Relaxed structures from a DFT study of a Si dangling bond (backed by three O) near the interface of SiO2 on Si(001) (model 3)

They can include metastable forms and reference structures, such as a clean host or a free molecule. Learned potentials proposed many of the starting structures, and made any amorphous part.

A reaction's end (FH5O69Si133), relaxed in r2SCAN:
208
Lattice="10.8886 0 0 0 10.8886 0 0.5359 0.1607 30.0152" pbc="T T T"
O 2.812 8.191 0.145
O 8.323 2.701 0.237
Si 4.402 4.107 0.634
Si 1.658 7.098 0.6
Si 3.933 9.313 0.619
Si 1.292 1.286 0.714
Si 9.142 9.098 0.744
Si 7.25 1.56 0.765
Si 9.438 3.771 0.823
Si 7.454 7.376 0.763
Si 2.82 5.409 1.845
Si 5.579 8.208 1.938
Si 2.836 0.033 1.966
Si 8.328 5.517 1.961
Si 0.094 8.205 1.966
Si 5.68 2.77 2.053
Si 8.301 10.844 2.093
Si 0.045 2.615 2.172
Si 4.231 1.385 3.326
Si 1.49 4.085 3.319
Si 4.223 6.762 3.259
Si 1.459 9.567 3.343
Si 6.988 4.163 3.396
Si 9.717 6.788 3.374
Si 6.842 9.565 3.406
Si 9.632 1.266 3.516
Si 2.855 8.153 4.634
Si 2.859 2.738 4.69
Si 0.165 5.432 4.735
Si 5.561 5.469 4.719
Si 8.281 8.166 4.688
Si 5.535 0.041 4.764
Si 8.295 2.738 4.758
Si 0.147 10.846 4.814
Si 1.506 1.375 6.09
Si 6.917 1.393 6.11
Si 4.212 4.095 6.074
Si 9.684 4.076 6.099
Si 1.522 6.815 6.065
Si 6.932 6.823 6.081
Si 4.176 9.518 6.062
Si 9.632 9.495 6.109
Si 8.299 5.442 7.428
Si 2.865 5.458 7.447
Si 0.132 8.145 7.436
Si 5.561 8.185 7.436
Si 2.84 10.885 7.44
Si 0.142 2.716 7.465
Si 5.564 2.749 7.455
Si 8.288 10.898 7.451
Si 4.2 1.373 8.785
Si 9.653 1.361 8.83
Si 1.508 4.082 8.807
Si 6.945 4.095 8.812
Si 4.221 6.82 8.823
Si 9.668 6.785 8.794
Si 1.473 9.525 8.8
Si 6.912 9.55 8.808
Si 8.287 8.153 10.119
Si 2.872 2.727 10.17
Si 8.29 2.732 10.192
Si 11.026 5.424 10.157
Si 5.596 5.456 10.176
Si 2.841 8.185 10.174
Si 5.546 10.931 10.156
Si 11.017 10.876 10.179
Si 1.516 1.355 11.52
Si 6.876 1.399 11.546
Si 4.245 4.088 11.539
Si 9.676 4.088 11.548
Si 1.5 6.773 11.517
Si 6.962 6.815 11.534
Si 9.622 9.495 11.494
Si 4.189 9.588 11.524
Si 10.958 8.087 12.831
Si 5.579 8.223 12.818
Si 8.213 10.843 12.81
Si 11.057 2.709 12.866
Si 2.907 5.452 12.893
Si 8.322 5.454 12.923
Si 5.563 2.775 12.989
Si 2.849 10.925 12.951
Si 9.595 1.312 14.072
Si 1.429 9.434 14.129
Si 1.563 4.057 14.232
Si 4.28 6.892 14.207
Si 6.969 4.16 14.349
Si 9.663 6.793 14.334
Si 6.886 9.526 14.259
Si 4.202 1.411 14.385
Si 10.883 10.752 15.388
Si 8.377 2.676 15.538
Si 2.813 8.176 15.523
Si 11.101 5.392 15.596
Si 8.264 8.197 15.646
Si 5.764 5.762 15.656
Si 5.581 10.904 15.682
Si 3.048 2.976 15.762
O 1.068 0.887 16.091
Si 10.111 3.646 16.789
Si 7.265 1.152 16.934
Si 4.218 4.632 16.873
Si 1.79 6.564 16.896
Si 3.999 9.632 16.895
Si 9.405 9.761 16.913
Si 0.824 2.006 17.239
O 2.339 2.605 17.254
Si 6.912 7.136 17.258
O 3.013 5.611 17.433
O 8.347 10.91 17.445
H 3.089 10.565 17.617
O 6.747 1.995 18.234
O 5.011 4.008 18.151
H 9.713 4.021 18.158
O 1.075 7.213 18.207
O 9.99 8.998 18.244
Si 5.378 8.54 18.389
O 11.194 1.202 18.546
Si 6.308 3.407 18.892
O 7.554 4.456 18.905
O 9.558 6.436 18.949
Si 10.616 7.676 18.957
Si 7.981 6.023 19.128
O 5.988 9.823 19.242
O 4.776 7.514 19.534
Si 10.917 1.225 20.134
O 5.846 3.129 20.399
O 9.327 1.166 20.499
O 11.04 8.113 20.456
O 0.667 2.595 20.672
O 7.713 6.321 20.718
Si 5.652 10.402 20.725
O 0.698 10.763 20.747
O 4.668 0.792 20.761
O 3.256 2.957 21.022
Si 4.566 7.665 21.141
Si 4.72 2.34 21.241
O 1.589 4.958 21.406
Si 10.932 9.426 21.395
O 7.037 10.888 21.375
O 3.041 7.256 21.485
O 4.918 9.201 21.541
Si 8.597 0.243 21.627
Si 1.779 3.337 21.57
O 9.352 9.7 21.648
O 5.522 6.685 21.99
Si 7.017 6.107 22.172
Si 2.337 6.063 22.321
O 6.99 4.549 22.636
O 5.215 2.516 22.776
O 0.787 9.158 22.796
O 8.756 0.959 23.059
O 1.51 2.817 23.072
O 3.482 5.237 23.114
O 1.357 6.686 23.439
O 7.736 6.957 23.352
Si 6.212 3.494 23.603
H 1.984 3.2 23.817
Si 0.674 8.051 23.961
O 10.036 7.726 24.285
Si 8.094 1.199 24.505
O 7.218 2.559 24.451
O 5.35 4.361 24.668
Si 3.924 5.107 24.652
Si 8.588 7.205 24.705
O 7.185 10.792 24.913
O 2.756 4.186 25.309
O 4.034 6.561 25.338
O 1.376 8.612 25.289
O 9.317 1.418 25.539
O 8.714 5.799 25.518
O 7.956 8.356 25.665
O 5.441 8.81 25.715
F 2.865 10.651 25.849
Si 6.882 9.546 25.914
O 0.756 2.686 26.157
Si 4.548 7.648 26.422
Si 2.133 9.396 26.463
Si 10.159 2.227 26.648
Si 2.037 3.556 26.612
O 9.355 3.599 26.992
Si 8.967 5.178 26.993
O 3.258 8.396 27.069
O 3.113 2.613 27.352
O 5.287 4.145 27.422
O 6.928 10.171 27.416
O 5.402 6.825 27.536
O 1.631 4.784 27.574
O 1.097 9.944 27.563
O 5.381 1.441 27.736
O 10.181 6.023 27.69
O 7.603 5.351 27.836
O 10.364 1.185 27.882
Si 4.569 2.808 28.016
Si 6.02 5.435 28.103
Si 6.152 0.22 28.484
Si 0.579 5.522 28.549
Si 11.027 10.763 28.581
O 9.918 9.738 29.182
O 1.375 6.723 29.284
H 7.704 7.302 29.345
O 5.095 10.181 29.292
O 7.215 0.91 29.482
O 4.424 3.098 29.606
O 10.915 4.438 29.606
H 2.346 2.389 29.735
O 5.762 5.352 29.709
O 0.968 0.328 29.887

A reaction's end (FH6O69Si133, net moment 1 μB), relaxed in HSE06:
209
Lattice="10.8886 0 0 0 10.8886 0 0.5359 0.1607 30.0152" pbc="T T T"
O 2.826 8.194 0.184
O 8.321 2.717 0.274
Si 4.41 4.122 0.645
Si 1.668 7.108 0.632
Si 3.944 9.316 0.65
Si 1.301 1.283 0.727
Si 7.253 1.572 0.789
Si 7.471 7.39 0.801
Si 9.158 9.116 0.766
Si 9.44 3.782 0.851
Si 2.832 5.421 1.868
Si 2.834 0.031 1.99
Si 8.334 5.525 1.993
Si 0.101 8.215 1.991
Si 5.588 8.214 1.965
Si 5.678 2.778 2.068
Si 8.304 10.854 2.113
Si 0.053 2.617 2.183
Si 4.232 1.391 3.34
Si 1.497 4.089 3.329
Si 4.231 6.769 3.28
Si 6.987 4.17 3.412
Si 9.724 6.797 3.394
Si 1.463 9.572 3.368
Si 6.849 9.573 3.423
Si 9.637 1.274 3.53
Si 2.859 8.157 4.649
Si 2.861 2.743 4.701
Si 0.172 5.435 4.744
Si 5.564 5.474 4.735
Si 8.285 8.172 4.699
Si 5.537 0.048 4.774
Si 8.297 2.744 4.767
Si 0.149 10.853 4.827
Si 1.508 1.382 6.098
Si 6.92 1.398 6.115
Si 4.213 4.099 6.082
Si 9.686 4.081 6.103
Si 1.526 6.817 6.072
Si 6.935 6.829 6.089
Si 4.18 9.523 6.069
Si 9.633 9.5 6.116
Si 8.302 5.445 7.429
Si 0.133 8.147 7.435
Si 5.562 8.19 7.439
Si 2.842 10.888 7.442
Si 0.141 2.72 7.467
Si 5.565 2.752 7.456
Si 2.866 5.46 7.45
Si 8.287 10.902 7.453
Si 4.202 1.376 8.782
Si 9.652 1.364 8.826
Si 1.507 4.086 8.805
Si 6.946 4.098 8.807
Si 4.221 6.824 8.82
Si 9.669 6.788 8.79
Si 1.472 9.527 8.795
Si 6.912 9.554 8.806
Si 8.287 8.155 10.111
Si 2.871 2.729 10.161
Si 8.286 2.732 10.184
Si 11.024 5.428 10.15
Si 5.595 5.457 10.165
Si 2.836 8.187 10.166
Si 5.546 10.934 10.15
Si 11.014 10.877 10.169
Si 1.514 1.354 11.502
Si 6.876 1.399 11.54
Si 4.243 4.09 11.524
Si 9.671 4.091 11.531
Si 1.496 6.776 11.51
Si 6.959 6.817 11.519
Si 9.621 9.496 11.482
Si 4.184 9.59 11.509
Si 11.053 2.708 12.838
Si 10.954 8.092 12.821
Si 5.571 8.222 12.795
Si 8.214 10.84 12.798
Si 2.905 5.452 12.874
Si 8.315 5.454 12.902
Si 2.845 10.925 12.932
Si 5.557 2.775 12.972
Si 9.601 1.314 14.051
Si 1.426 9.442 14.116
Si 1.555 4.054 14.199
Si 4.275 6.893 14.186
Si 6.875 9.521 14.234
Si 6.961 4.162 14.323
Si 9.65 6.792 14.311
Si 4.194 1.408 14.362
Si 10.87 10.747 15.375
Si 8.371 2.675 15.501
Si 2.812 8.176 15.502
Si 11.095 5.387 15.555
Si 5.754 5.757 15.632
Si 8.231 8.177 15.623
Si 3.03 2.972 15.729
Si 5.574 10.899 15.653
O 1.034 0.846 16.148
Si 10.1 3.647 16.747
Si 4.203 4.625 16.837
Si 7.258 1.151 16.893
Si 1.779 6.557 16.856
Si 4.001 9.63 16.874
Si 9.373 9.743 16.867
Si 0.809 2.016 17.24
O 2.323 2.609 17.217
Si 6.888 7.121 17.246
O 3 5.604 17.392
O 8.336 10.907 17.399
H 3.092 10.565 17.59
O 5 4.003 18.112
H 9.685 4.043 18.104
O 6.737 1.998 18.187
O 1.046 7.195 18.159
O 9.971 8.979 18.188
Si 5.36 8.528 18.379
O 11.206 1.3 18.601
Si 6.29 3.398 18.857
O 7.533 4.447 18.891
O 9.535 6.425 18.913
Si 10.592 7.663 18.909
Si 7.965 6.009 19.117
O 5.982 9.794 19.241
O 4.745 7.509 19.519
Si 10.908 1.206 20.175
O 5.817 3.11 20.358
O 11.011 8.098 20.403
O 9.319 1.129 20.52
O 7.72 6.299 20.711
Si 5.654 10.366 20.726
O 0.692 10.722 20.722
O 4.684 0.764 20.76
O 0.639 2.53 20.838
O 3.244 2.9 21.025
Si 4.552 7.645 21.127
Si 4.725 2.311 21.226
Si 10.934 9.385 21.375
O 7.043 10.826 21.382
O 1.594 4.912 21.458
O 3.036 7.216 21.481
O 4.897 9.178 21.533
Si 8.596 0.202 21.649
Si 1.801 3.306 21.617
O 9.365 9.671 21.668
O 5.528 6.676 21.962
Si 7.018 6.099 22.164
Si 2.34 6.045 22.346
O 6.972 4.543 22.629
O 0.821 9.068 22.736
O 5.22 2.505 22.753
O 8.742 0.929 23.072
O 3.495 5.23 23.132
O 1.637 2.828 23.17
O 7.728 6.936 23.356
O 1.355 6.647 23.462
Si 6.206 3.482 23.592
H 1.254 1.395 23.835
H 2.043 3.352 23.875
Si 0.678 8.032 23.956
F 1.056 0.57 24.252
O 10.029 7.726 24.252
O 7.214 2.551 24.43
Si 8.097 1.2 24.518
O 5.338 4.321 24.671
Si 3.942 5.114 24.67
Si 8.59 7.21 24.7
O 7.189 10.806 24.952
O 2.745 4.23 25.334
O 4.092 6.566 25.333
O 1.369 8.581 25.287
O 9.31 1.465 25.543
O 8.732 5.819 25.534
O 7.957 8.365 25.653
O 5.448 8.826 25.755
Si 6.892 9.553 25.941
O 0.752 2.744 26.194
Si 4.551 7.655 26.441
Si 2.149 9.437 26.423
Si 2.044 3.591 26.647
Si 10.158 2.247 26.66
O 9.349 3.616 27.012
Si 8.979 5.196 27.008
O 3.242 8.375 27.063
O 3.136 2.637 27.348
O 5.327 4.143 27.441
O 6.935 10.175 27.445
O 1.084 9.943 27.548
O 1.661 4.801 27.632
O 5.397 6.824 27.555
O 10.202 6.027 27.703
O 5.376 1.44 27.77
O 7.617 5.388 27.848
O 10.366 1.192 27.877
Si 4.585 2.821 28.032
Si 6.036 5.445 28.12
Si 6.161 0.225 28.513
Si 0.586 5.537 28.583
Si 11.036 10.771 28.573
O 9.934 9.758 29.209
O 1.373 6.732 29.33
O 5.116 10.187 29.333
H 7.722 7.304 29.385
O 7.218 0.928 29.504
O 4.42 3.127 29.614
O 10.908 4.46 29.635
O 5.778 5.358 29.723
H 2.39 2.394 29.778
O 0.988 0.35 29.868

A reaction's end (FH6O69Si133, net moment 1 μB), relaxed in HSE06:
209
Lattice="10.8886 0 0 0 10.8886 0 0.5359 0.1607 30.0152" pbc="T T T"
Si 1.77 0.988 0.147
H 1.467 2.431 0.136
O 2.849 8.174 0.19
O 8.359 2.692 0.282
Si 4.38 4.095 0.647
Si 1.683 7.09 0.627
Si 3.991 9.267 0.688
Si 7.276 1.556 0.781
Si 7.475 7.351 0.811
Si 9.146 9.085 0.763
Si 9.474 3.757 0.858
Si 2.836 5.412 1.884
Si 5.684 2.759 2.048
Si 8.352 5.496 1.998
Si 0.101 8.195 1.975
Si 5.614 8.168 2.002
Si 2.849 10.894 1.99
Si 8.311 10.832 2.11
Si 10.921 2.683 2.293
Si 4.239 1.382 3.329
Si 4.234 6.748 3.304
Si 1.517 4.107 3.374
Si 6.991 4.146 3.406
Si 9.733 6.784 3.396
Si 1.451 9.563 3.351
Si 6.861 9.561 3.437
Si 9.644 1.243 3.536
Si 2.858 8.157 4.647
Si 2.878 2.731 4.71
Si 5.575 5.45 4.744
Si 8.298 8.161 4.708
Si 5.539 0.041 4.775
Si 8.3 2.727 4.767
Si 0.179 5.447 4.773
Si 0.157 10.835 4.835
Si 1.515 1.372 6.1
Si 6.92 1.389 6.124
Si 4.224 4.085 6.097
Si 9.689 4.07 6.103
Si 1.532 6.829 6.092
Si 6.943 6.816 6.092
Si 4.182 9.517 6.07
Si 9.641 9.489 6.129
Si 8.308 5.434 7.435
Si 5.567 8.181 7.438
Si 2.847 10.881 7.449
Si 0.147 2.712 7.468
Si 5.572 2.742 7.472
Si 2.873 5.457 7.456
Si 0.139 8.148 7.457
Si 8.291 10.895 7.458
Si 4.204 1.368 8.791
Si 9.657 1.358 8.831
Si 1.511 4.08 8.807
Si 6.952 4.092 8.818
Si 4.228 6.819 8.826
Si 9.673 6.779 8.799
Si 1.479 9.527 8.811
Si 6.915 9.546 8.809
Si 8.289 8.148 10.115
Si 2.873 2.725 10.167
Si 8.294 2.728 10.192
Si 11.03 5.42 10.156
Si 5.601 5.453 10.173
Si 2.844 8.182 10.175
Si 5.55 10.926 10.155
Si 11.019 10.877 10.179
Si 1.517 1.354 11.514
Si 6.878 1.395 11.543
Si 4.247 4.086 11.529
Si 9.678 4.086 11.541
Si 1.503 6.77 11.514
Si 6.963 6.814 11.528
Si 9.624 9.492 11.485
Si 4.19 9.586 11.519
Si 10.958 8.086 12.82
Si 5.577 8.219 12.806
Si 8.214 10.835 12.8
Si 11.058 2.707 12.851
Si 2.91 5.447 12.882
Si 8.321 5.452 12.91
Si 2.85 10.923 12.94
Si 5.562 2.772 12.977
Si 9.597 1.311 14.052
Si 1.429 9.435 14.117
Si 1.56 4.053 14.212
Si 4.279 6.889 14.194
Si 6.882 9.52 14.243
Si 6.964 4.161 14.33
Si 9.658 6.792 14.316
Si 4.199 1.409 14.37
Si 10.876 10.749 15.37
Si 8.374 2.674 15.506
Si 2.812 8.172 15.506
Si 11.101 5.391 15.565
Si 5.761 5.759 15.64
Si 8.248 8.184 15.629
Si 3.036 2.971 15.743
Si 5.579 10.9 15.66
O 1.05 0.872 16.098
Si 10.104 3.649 16.75
Si 4.208 4.627 16.847
Si 7.262 1.153 16.903
Si 1.783 6.559 16.872
Si 4.003 9.626 16.872
Si 9.389 9.753 16.879
Si 0.81 2.01 17.223
O 2.325 2.602 17.229
Si 6.906 7.125 17.25
O 3.006 5.607 17.403
O 8.34 10.907 17.406
H 3.095 10.559 17.593
O 5.011 4.009 18.118
H 9.693 4.041 18.11
O 6.746 2.004 18.195
O 1.055 7.2 18.177
O 9.981 8.986 18.201
Si 5.372 8.535 18.372
O 11.174 1.238 18.543
Si 6.3 3.404 18.866
O 7.544 4.452 18.899
O 9.545 6.441 18.949
Si 10.605 7.676 18.931
Si 7.975 6.014 19.13
O 5.974 9.819 19.222
O 4.775 7.516 19.521
Si 10.899 1.244 20.129
O 5.821 3.116 20.365
O 11.037 8.136 20.419
O 9.313 1.181 20.499
O 4.652 0.786 20.734
O 0.644 2.609 20.676
O 7.712 6.298 20.722
Si 5.638 10.401 20.701
O 0.682 10.78 20.73
O 3.234 2.946 21
Si 4.565 7.67 21.124
Si 4.698 2.332 21.211
O 7.025 10.885 21.344
O 1.59 4.96 21.394
Si 10.919 9.44 21.366
O 3.043 7.254 21.463
O 4.906 9.206 21.521
Si 8.579 0.244 21.61
Si 1.768 3.341 21.561
O 9.339 9.706 21.613
O 5.53 6.707 21.98
Si 7.01 6.101 22.174
Si 2.331 6.072 22.301
O 6.945 4.547 22.638
O 5.189 2.508 22.744
O 0.763 9.166 22.769
O 8.723 0.937 23.05
O 1.506 2.825 23.063
O 3.473 5.257 23.105
O 1.341 6.7 23.402
O 7.737 6.927 23.364
Si 6.17 3.48 23.589
H 1.955 3.229 23.809
Si 0.661 8.06 23.933
O 10.029 7.732 24.272
O 7.178 2.543 24.426
Si 8.069 1.196 24.493
Si 3.898 5.109 24.643
O 5.298 4.32 24.665
Si 8.59 7.204 24.71
O 7.174 10.792 24.929
O 2.7 4.224 25.291
O 4.045 6.555 25.331
O 1.374 8.613 25.255
O 9.299 1.455 25.505
O 8.739 5.817 25.547
O 7.954 8.361 25.655
O 5.444 8.796 25.755
Si 6.88 9.545 25.929
F 2.839 10.647 25.868
O 0.74 2.689 26.174
Si 4.539 7.63 26.434
Si 2.11 9.378 26.452
Si 10.137 2.226 26.637
Si 2.02 3.573 26.603
O 9.347 3.601 27.006
Si 8.971 5.182 27.018
O 3.236 8.378 27.054
O 3.125 2.643 27.307
O 6.932 10.177 27.426
O 5.327 4.095 27.456
O 5.367 6.785 27.549
O 1.052 9.899 27.544
O 1.622 4.782 27.587
O 10.181 6.011 27.738
O 10.32 1.139 27.833
O 5.354 1.411 27.814
O 7.6 5.367 27.845
Si 4.55 2.791 28.04
Si 6.017 5.411 28.118
Si 6.179 0.204 28.526
Si 0.59 5.515 28.581
Si 10.981 10.73 28.554
H 3.179 0.8 29.022
O 9.891 9.715 29.195
O 1.404 6.704 29.314
H 7.7 7.272 29.4
O 5.205 10.124 29.383
O 7.257 0.927 29.481
O 4.326 3.116 29.621
O 10.943 4.437 29.647
O 5.752 5.323 29.721
O 0.912 0.341 29.853

A reaction's end (FH5O69Si133), relaxed in HSE06:
208
Lattice="10.8886 0 0 0 10.8886 0 0.5359 0.1607 30.0152" pbc="T T T"
O 2.822 8.184 0.177
O 8.322 2.704 0.273
Si 4.413 4.116 0.648
Si 1.669 7.092 0.626
Si 3.941 9.307 0.648
Si 1.301 1.277 0.732
Si 7.252 1.56 0.789
Si 7.469 7.377 0.801
Si 9.157 9.102 0.769
Si 9.439 3.77 0.853
Si 2.834 5.412 1.87
Si 2.833 0.021 1.991
Si 8.334 5.514 1.994
Si 0.102 8.201 1.988
Si 5.587 8.205 1.963
Si 5.68 2.769 2.069
Si 8.305 10.844 2.114
Si 0.052 2.608 2.187
Si 4.231 1.382 3.34
Si 1.498 4.081 3.331
Si 4.231 6.762 3.282
Si 6.987 4.16 3.414
Si 9.724 6.787 3.394
Si 1.462 9.56 3.367
Si 6.848 9.564 3.423
Si 9.637 1.264 3.533
Si 2.862 2.735 4.702
Si 0.173 5.428 4.746
Si 5.565 5.466 4.736
Si 2.86 8.149 4.651
Si 8.286 8.165 4.7
Si 5.537 0.04 4.774
Si 8.298 2.735 4.769
Si 0.15 10.843 4.828
Si 1.508 1.374 6.099
Si 6.92 1.391 6.117
Si 4.214 4.092 6.084
Si 9.687 4.074 6.105
Si 1.527 6.81 6.075
Si 6.936 6.822 6.09
Si 4.18 9.517 6.07
Si 9.634 9.492 6.118
Si 8.303 5.44 7.43
Si 0.134 8.141 7.438
Si 5.564 8.184 7.44
Si 2.843 10.882 7.444
Si 0.143 2.714 7.468
Si 5.566 2.746 7.458
Si 2.867 5.454 7.453
Si 8.289 10.896 7.455
Si 4.203 1.372 8.783
Si 9.654 1.359 8.829
Si 1.508 4.08 8.807
Si 6.947 4.093 8.81
Si 4.223 6.819 8.822
Si 9.67 6.783 8.793
Si 1.474 9.522 8.798
Si 6.913 9.549 8.808
Si 8.288 8.15 10.113
Si 2.873 2.725 10.164
Si 8.289 2.729 10.187
Si 11.027 5.424 10.153
Si 5.598 5.454 10.168
Si 2.839 8.183 10.17
Si 5.547 10.93 10.151
Si 11.017 10.874 10.171
Si 1.516 1.352 11.507
Si 6.876 1.397 11.54
Si 4.245 4.087 11.526
Si 9.674 4.088 11.536
Si 1.499 6.772 11.511
Si 6.961 6.815 11.523
Si 9.623 9.493 11.483
Si 4.187 9.587 11.513
Si 11.056 2.707 12.844
Si 10.957 8.089 12.82
Si 5.576 8.221 12.8
Si 8.213 10.838 12.797
Si 2.908 5.449 12.878
Si 8.319 5.453 12.906
Si 2.848 10.924 12.936
Si 5.56 2.774 12.975
Si 9.598 1.313 14.049
Si 1.429 9.438 14.117
Si 1.559 4.054 14.206
Si 4.279 6.891 14.19
Si 6.88 9.522 14.24
Si 6.964 4.162 14.327
Si 9.655 6.793 14.314
Si 4.197 1.409 14.367
Si 10.875 10.751 15.37
Si 8.375 2.675 15.503
Si 2.815 8.174 15.504
Si 11.1 5.391 15.56
Si 5.76 5.761 15.638
Si 8.245 8.185 15.627
Si 3.034 2.972 15.739
Si 5.578 10.901 15.658
O 1.046 0.871 16.106
Si 10.103 3.651 16.748
Si 4.208 4.628 16.844
Si 7.263 1.155 16.9
Si 1.784 6.56 16.866
Si 4.004 9.628 16.874
Si 9.387 9.753 16.877
Si 0.809 2.014 17.226
O 2.324 2.606 17.225
Si 6.902 7.128 17.25
O 3.005 5.607 17.399
O 8.339 10.909 17.404
H 3.093 10.562 17.59
O 5.011 4.01 18.117
H 9.689 4.046 18.105
O 6.747 2.007 18.192
O 1.056 7.202 18.17
O 9.982 8.989 18.199
Si 5.371 8.538 18.38
O 11.177 1.252 18.553
Si 6.3 3.406 18.865
O 7.543 4.456 18.898
O 9.548 6.443 18.941
Si 10.608 7.678 18.927
Si 7.977 6.018 19.126
O 5.977 9.818 19.232
O 4.769 7.52 19.527
Si 10.908 1.247 20.14
O 5.823 3.117 20.363
O 11.044 8.135 20.414
O 9.323 1.181 20.515
O 0.657 2.605 20.698
O 7.719 6.307 20.717
Si 5.649 10.397 20.715
O 0.692 10.777 20.729
O 4.665 0.783 20.752
O 3.246 2.944 21.028
Si 4.569 7.666 21.133
Si 4.713 2.331 21.225
O 1.597 4.956 21.424
Si 10.931 9.436 21.365
O 7.038 10.88 21.356
O 3.05 7.249 21.484
O 4.918 9.2 21.533
Si 8.592 0.239 21.623
Si 1.779 3.337 21.587
O 9.351 9.701 21.618
O 5.534 6.694 21.978
Si 7.022 6.105 22.171
Si 2.34 6.07 22.329
O 6.975 4.55 22.635
O 5.221 2.509 22.752
O 0.779 9.161 22.766
O 8.744 0.924 23.067
O 1.515 2.819 23.088
O 3.478 5.251 23.132
O 1.355 6.705 23.432
O 7.741 6.942 23.358
Si 6.203 3.486 23.592
H 1.976 3.211 23.833
Si 0.668 8.07 23.943
O 10.032 7.746 24.271
O 7.215 2.552 24.431
Si 8.092 1.197 24.509
O 5.333 4.33 24.665
Si 3.924 5.102 24.665
Si 8.594 7.214 24.706
O 7.184 10.802 24.947
O 2.747 4.201 25.328
O 4.061 6.551 25.349
O 1.366 8.64 25.267
O 9.319 1.442 25.529
O 8.742 5.82 25.533
O 7.957 8.365 25.659
O 5.448 8.806 25.745
Si 6.884 9.549 25.936
F 2.863 10.656 25.857
O 0.76 2.689 26.18
Si 4.548 7.643 26.436
Si 2.124 9.399 26.454
Si 2.038 3.562 26.631
Si 10.158 2.232 26.651
O 9.36 3.608 26.997
Si 8.978 5.188 27.004
O 3.243 8.388 27.05
O 3.124 2.629 27.366
O 5.312 4.139 27.441
O 6.922 10.171 27.439
O 1.626 4.777 27.602
O 5.386 6.819 27.56
O 1.088 9.938 27.557
O 10.188 6.021 27.717
O 5.377 1.44 27.776
O 7.607 5.372 27.833
O 10.353 1.173 27.87
Si 4.577 2.815 28.036
Si 6.028 5.437 28.117
Si 6.154 0.22 28.513
Si 0.581 5.517 28.579
Si 11.03 10.764 28.58
O 9.936 9.742 29.209
O 1.386 6.708 29.317
O 5.108 10.18 29.329
H 7.724 7.292 29.385
O 7.217 0.911 29.507
O 4.42 3.121 29.619
O 10.911 4.444 29.638
O 5.781 5.35 29.723
H 2.39 2.388 29.783
O 0.984 0.349 29.868
